Relaxed surfaces of GaAlO3 (Pna21)

Miller indices refer to the conventional cell with roughly a = 5.0 Å, b = 8.6 Å, c = 9.3 Å. A slab's termination, or an adsorbate's site, needn't be the most stable one. Unless it was free, the lattice is the bulk crystal's, which may come from another functional.

A (010) slab (8 Al, 8 Ga and 24 O atoms), relaxed in r2SCAN with the first 20 atoms held:
40
Lattice="4.931 0 0 0 9.1639 0 0 0 22.6254" pbc="T T F"
O 2.497 1.306 9.842
O 2.349 5.683 9.816
O 0.71 3.632 9.913
Al 4.012 4.646 9.923
O 4.156 7.984 9.862
Al 0.843 1.855 10
Ga 0.937 7.199 10.05
Ga 3.317 0.003 11.04
O 0.044 5.789 11.222
O 3.238 3.69 11.251
O 4.887 1.207 11.403
O 1.692 8.272 11.374
Ga 1.614 4.585 11.585
Ga 3.994 2.617 12.575
Al 4.088 6.437 12.625
Al 0.919 0.064 12.702
O 4.221 8.214 12.713
O 2.582 1.101 12.809
O 0.775 3.402 12.763
O 2.434 5.888 12.784
O 4.498 8.218 6.821
O 2.272 1.167 6.993
Ga 0.937 0.069 7.414
Ga 3.621 7.472 8.172
Al 3.189 1.884 8.251
O 2.953 3.667 8.391
O 1.814 7.827 8.427
O 4.886 1.406 8.531
O 4.897 5.646 8.579
Al 1.5 4.659 8.672
Al 3.431 0.077 13.954
O 0.034 1.064 14.047
O 0.045 5.988 14.095
O 3.117 3.245 14.199
O 1.978 8.249 14.234
Al 1.742 6.466 14.374
Ga 1.31 2.89 14.453
Ga 3.994 4.651 15.211
O 2.659 5.749 15.633
O 0.433 3.636 15.804

A (010) slab (8 Al, 8 Ga and 24 O atoms), relaxed in r2SCAN with the first 23 atoms held:
40
Lattice="4.931 0 0 0 9.1639 0 0 0 22.6254" pbc="T T F"
O 4.498 8.218 5.571
O 2.272 1.167 5.743
Ga 0.937 0.069 6.164
Ga 3.621 7.472 6.922
Al 3.189 1.884 7.001
O 2.953 3.667 7.141
O 1.814 7.827 7.177
O 4.886 1.406 7.281
O 4.897 5.646 7.329
Al 1.5 4.659 7.422
O 2.497 1.306 8.592
O 2.349 5.683 8.566
O 4.156 7.984 8.612
O 0.71 3.632 8.663
Al 4.012 4.646 8.673
Al 0.843 1.855 8.75
Ga 0.937 7.199 8.8
Ga 3.317 0.003 9.79
O 3.238 3.69 10.001
O 0.044 5.789 9.972
O 1.692 8.272 10.124
O 4.887 1.207 10.153
Ga 1.614 4.585 10.335
Ga 3.891 2.584 11.349
Al 4.16 6.373 11.433
Al 0.977 0.074 11.492
O 2.589 1.07 11.467
O 0.633 3.476 11.532
O 4.333 8.155 11.475
O 2.492 5.848 11.575
Al 3.475 0.046 12.651
O 0.039 1.074 12.794
O 0.079 5.961 12.916
O 3.028 3.197 12.976
O 2.013 8.258 12.969
Al 1.77 6.464 13.139
Ga 1.211 2.896 13.201
Ga 3.95 4.618 14.002
O 2.654 5.752 14.421
O 0.359 3.585 14.596

A (010) slab with F added as an adsorbate (16 Al, 1 F, 16 Ga and 48 O atoms, net moment 0.7 μB), relaxed in r2SCAN with the first 46 atoms held:
81
Lattice="-9.8619 0 0 -4.931 -9.1639 0 0 0 22.6254" pbc="T T F"
O -10.295 -0.946 5.571
O -5.364 -0.946 5.571
O -12.521 -7.997 5.743
O -7.59 -7.997 5.743
Ga -13.856 -9.095 6.164
Ga -8.925 -9.095 6.164
Ga -6.241 -1.692 6.922
Ga -1.31 -1.692 6.922
Al -11.604 -7.28 7.001
Al -6.673 -7.28 7.001
O -11.84 -5.497 7.141
O -6.909 -5.497 7.141
O -8.048 -1.337 7.177
O -3.117 -1.337 7.177
O -9.907 -7.758 7.281
O -4.976 -7.758 7.281
O -9.896 -3.518 7.329
O -4.965 -3.518 7.329
Al -8.362 -4.505 7.422
Al -3.431 -4.505 7.422
O -12.296 -7.858 8.592
O -7.365 -7.858 8.592
O -7.513 -3.481 8.566
O -2.582 -3.481 8.566
O -5.706 -1.18 8.612
O -0.775 -1.18 8.612
O -9.152 -5.532 8.663
O -4.221 -5.532 8.663
Al -10.781 -4.518 8.673
Al -5.85 -4.518 8.673
Al -9.019 -7.309 8.75
Al -4.088 -7.309 8.75
Ga -8.925 -1.965 8.8
Ga -3.994 -1.965 8.8
Ga -11.476 -9.161 9.79
Ga -6.545 -9.161 9.79
O -11.554 -5.474 10.001
O -6.623 -5.474 10.001
O -9.818 -3.375 9.972
O -4.887 -3.375 9.972
O -8.169 -0.892 10.124
O -3.238 -0.892 10.124
O -9.906 -7.957 10.153
O -4.975 -7.957 10.153
Ga -8.248 -4.579 10.335
Ga -3.317 -4.579 10.335
Ga -10.87 -6.575 11.315
Ga -5.917 -6.587 11.342
Al -10.662 -2.781 11.405
Al -5.713 -2.718 11.425
O -0.621 -1.012 11.441
Al -13.802 -9.142 11.513
Al -8.912 -9.085 11.502
O -12.216 -8.064 11.457
O -7.279 -8.1 11.454
O -9.194 -5.684 11.506
O -4.244 -5.725 11.577
O -7.353 -3.337 11.551
O -2.468 -3.281 11.555
O -5.56 -0.936 11.561
Al -6.396 -9.124 12.633
Al -11.434 -8.958 12.839
O -4.9 -8.124 12.783
O -9.758 -8.01 12.79
O -11.687 -5.788 12.842
O -9.808 -3.196 12.889
O -4.878 -3.195 12.911
O -7.898 -0.984 12.871
O -6.815 -6.024 12.978
O -2.919 -0.911 12.983
Ga -8.65 -6.368 13.146
Al -8.102 -2.732 13.087
Al -3.181 -2.699 13.125
Ga -3.546 -6.507 13.214
Ga -5.858 -4.613 13.888
Ga -10.823 -4.51 13.927
F -12.235 -7.966 14.085
O -7.221 -3.523 14.366
O -2.295 -3.419 14.424
O -4.468 -5.602 14.504
O -9.425 -5.505 14.543

A (010) slab with F added as an adsorbate (16 Al, 1 F, 16 Ga and 48 O atoms, net moment 1 μB), relaxed in r2SCAN with the first 46 atoms held:
81
Lattice="-9.8619 0 0 -4.931 -9.1639 0 0 0 22.6254" pbc="T T F"
O -10.295 -0.946 5.571
O -5.364 -0.946 5.571
O -12.521 -7.997 5.743
O -7.59 -7.997 5.743
Ga -13.856 -9.095 6.164
Ga -8.925 -9.095 6.164
Ga -6.241 -1.692 6.922
Ga -1.31 -1.692 6.922
Al -11.604 -7.28 7.001
Al -6.673 -7.28 7.001
O -11.84 -5.497 7.141
O -6.909 -5.497 7.141
O -8.048 -1.337 7.177
O -3.117 -1.337 7.177
O -9.907 -7.758 7.281
O -4.976 -7.758 7.281
O -9.896 -3.518 7.329
O -4.965 -3.518 7.329
Al -8.362 -4.505 7.422
Al -3.431 -4.505 7.422
O -12.296 -7.858 8.592
O -7.365 -7.858 8.592
O -7.513 -3.481 8.566
O -2.582 -3.481 8.566
O -5.706 -1.18 8.612
O -0.775 -1.18 8.612
O -9.152 -5.532 8.663
O -4.221 -5.532 8.663
Al -10.781 -4.518 8.673
Al -5.85 -4.518 8.673
Al -9.019 -7.309 8.75
Al -4.088 -7.309 8.75
Ga -8.925 -1.965 8.8
Ga -3.994 -1.965 8.8
Ga -11.476 -9.161 9.79
Ga -6.545 -9.161 9.79
O -11.554 -5.474 10.001
O -6.623 -5.474 10.001
O -9.818 -3.375 9.972
O -4.887 -3.375 9.972
O -8.169 -0.892 10.124
O -3.238 -0.892 10.124
O -9.906 -7.957 10.153
O -4.975 -7.957 10.153
Ga -8.248 -4.579 10.335
Ga -3.317 -4.579 10.335
Ga -10.863 -6.605 11.307
O -12.183 -8.103 11.436
Ga -5.953 -6.62 11.364
Al -10.638 -2.752 11.436
Al -5.765 -2.778 11.388
O -5.555 -1.011 11.446
Al -13.822 -9.077 11.49
O -9.202 -5.698 11.544
O -4.316 -5.626 11.508
Al -8.845 -9.157 11.55
O -7.246 -8.116 11.598
O -7.428 -3.306 11.589
O -2.424 -3.346 11.561
O -0.59 -0.974 11.568
Al -11.318 -9.121 12.641
O -4.767 -7.927 12.699
O -9.813 -8.11 12.8
O -11.751 -6.019 12.932
O -4.923 -3.217 12.866
O -3.031 -1.015 12.857
Al -1.47 0 12.902
O -6.791 -5.948 13.015
O -9.855 -3.206 12.961
O -7.86 -0.894 12.967
Ga -3.7 -6.382 13.084
Al -3.233 -2.749 13.064
Ga -8.619 -6.353 13.194
Al -8.144 -2.676 13.168
Ga -10.848 -4.635 13.93
Ga -5.942 -4.49 13.924
O -2.459 -3.643 14.374
O -7.231 -3.387 14.434
O -4.425 -5.418 14.498
F -1.245 -0.045 14.545
O -9.487 -5.61 14.564

A (010) slab (16 Al, 16 Ga and 48 O atoms), relaxed in HSE06+D4 with the first 46 atoms held:
80
Lattice="-9.8619 0 0 -4.931 -9.1639 0 0 0 22.6254" pbc="T T F"
O -10.295 -0.946 5.571
O -5.364 -0.946 5.571
O -12.521 -7.997 5.743
O -7.59 -7.997 5.743
Ga -13.856 -9.095 6.164
Ga -8.925 -9.095 6.164
Ga -6.241 -1.692 6.922
Ga -1.31 -1.692 6.922
Al -11.604 -7.28 7.001
Al -6.673 -7.28 7.001
O -11.84 -5.497 7.141
O -6.909 -5.497 7.141
O -8.048 -1.337 7.177
O -3.117 -1.337 7.177
O -9.907 -7.758 7.281
O -4.976 -7.758 7.281
O -9.896 -3.518 7.329
O -4.965 -3.518 7.329
Al -8.362 -4.505 7.422
Al -3.431 -4.505 7.422
O -12.296 -7.858 8.592
O -7.365 -7.858 8.592
O -7.513 -3.481 8.566
O -2.582 -3.481 8.566
O -5.706 -1.18 8.612
O -0.775 -1.18 8.612
O -9.152 -5.532 8.663
O -4.221 -5.532 8.663
Al -10.781 -4.518 8.673
Al -5.85 -4.518 8.673
Al -9.019 -7.309 8.75
Al -4.088 -7.309 8.75
Ga -8.925 -1.965 8.8
Ga -3.994 -1.965 8.8
Ga -11.476 -9.161 9.79
Ga -6.545 -9.161 9.79
O -11.554 -5.474 10.001
O -6.623 -5.474 10.001
O -9.818 -3.375 9.972
O -4.887 -3.375 9.972
O -8.169 -0.892 10.124
O -3.238 -0.892 10.124
O -9.906 -7.957 10.153
O -4.975 -7.957 10.153
Ga -8.248 -4.579 10.335
Ga -3.317 -4.579 10.335
Ga -10.898 -6.584 11.327
Ga -5.967 -6.584 11.327
O -12.205 -8.093 11.45
O -7.274 -8.093 11.45
Al -10.64 -2.782 11.411
Al -5.709 -2.782 11.411
Al -13.818 -9.089 11.477
Al -8.887 -9.089 11.477
O -9.227 -5.695 11.508
O -4.296 -5.695 11.508
O -7.371 -3.309 11.548
O -2.44 -3.309 11.548
O -5.535 -1.005 11.452
O -0.604 -1.005 11.452
Al -11.319 -9.116 12.623
Al -6.388 -9.116 12.623
O -9.826 -8.096 12.773
O -4.895 -8.096 12.773
O -11.765 -5.967 12.942
O -6.834 -5.967 12.942
O -9.781 -3.199 12.879
O -4.85 -3.199 12.879
O -7.847 -0.901 12.942
O -2.916 -0.901 12.942
Al -8.094 -2.691 13.102
Al -3.163 -2.691 13.102
Ga -8.644 -6.269 13.166
Ga -3.713 -6.269 13.166
Ga -10.842 -4.542 13.954
Ga -5.911 -4.542 13.954
O -7.204 -3.409 14.371
O -2.273 -3.409 14.371
O -9.506 -5.577 14.546
O -4.575 -5.577 14.546

A (010) slab with F added as an adsorbate (16 Al, 1 F, 16 Ga and 48 O atoms, net moment 1 μB), relaxed in HSE06+D4 with the first 46 atoms held:
81
Lattice="-9.8619 0 0 -4.931 -9.1639 0 0 0 22.6254" pbc="T T F"
O -10.295 -0.946 5.571
O -5.364 -0.946 5.571
O -12.521 -7.997 5.743
O -7.59 -7.997 5.743
Ga -13.856 -9.095 6.164
Ga -8.925 -9.095 6.164
Ga -6.241 -1.692 6.922
Ga -1.31 -1.692 6.922
Al -11.604 -7.28 7.001
Al -6.673 -7.28 7.001
O -11.84 -5.497 7.141
O -6.909 -5.497 7.141
O -8.048 -1.337 7.177
O -3.117 -1.337 7.177
O -9.907 -7.758 7.281
O -4.976 -7.758 7.281
O -9.896 -3.518 7.329
O -4.965 -3.518 7.329
Al -8.362 -4.505 7.422
Al -3.431 -4.505 7.422
O -12.296 -7.858 8.592
O -7.365 -7.858 8.592
O -7.513 -3.481 8.566
O -2.582 -3.481 8.566
O -5.706 -1.18 8.612
O -0.775 -1.18 8.612
O -9.152 -5.532 8.663
O -4.221 -5.532 8.663
Al -10.781 -4.518 8.673
Al -5.85 -4.518 8.673
Al -9.019 -7.309 8.75
Al -4.088 -7.309 8.75
Ga -8.925 -1.965 8.8
Ga -3.994 -1.965 8.8
Ga -11.476 -9.161 9.79
Ga -6.545 -9.161 9.79
O -11.554 -5.474 10.001
O -6.623 -5.474 10.001
O -9.818 -3.375 9.972
O -4.887 -3.375 9.972
O -8.169 -0.892 10.124
O -3.238 -0.892 10.124
O -9.906 -7.957 10.153
O -4.975 -7.957 10.153
Ga -8.248 -4.579 10.335
Ga -3.317 -4.579 10.335
Ga -10.879 -6.582 11.291
Ga -5.885 -6.596 11.302
O -7.287 -8.095 11.44
Al -10.702 -2.759 11.35
Al -5.707 -2.71 11.411
O -0.639 -1.005 11.407
Al -13.807 -9.14 11.499
Al -8.906 -9.091 11.486
O -12.209 -8.068 11.451
O -9.212 -5.676 11.478
O -7.338 -3.337 11.522
O -4.22 -5.731 11.572
O -2.492 -3.283 11.552
O -5.555 -0.93 11.563
Al -6.401 -9.124 12.604
Al -11.432 -8.969 12.817
O -4.902 -8.154 12.763
O -9.736 -7.997 12.779
O -9.812 -3.185 12.802
O -6.801 -6.048 12.909
O -11.641 -5.815 12.867
O -4.918 -3.179 12.928
O -7.884 -1.006 12.857
O -2.935 -0.898 12.949
Ga -8.603 -6.415 13.037
Al -8.122 -2.744 13.015
Al -3.199 -2.682 13.124
Ga -3.539 -6.475 13.228
Ga -5.856 -4.674 13.848
Ga -10.829 -4.439 13.83
F -12.197 -7.999 14.076
O -7.371 -3.698 14.299
O -9.289 -5.376 14.44
O -2.25 -3.348 14.384
O -4.489 -5.625 14.49
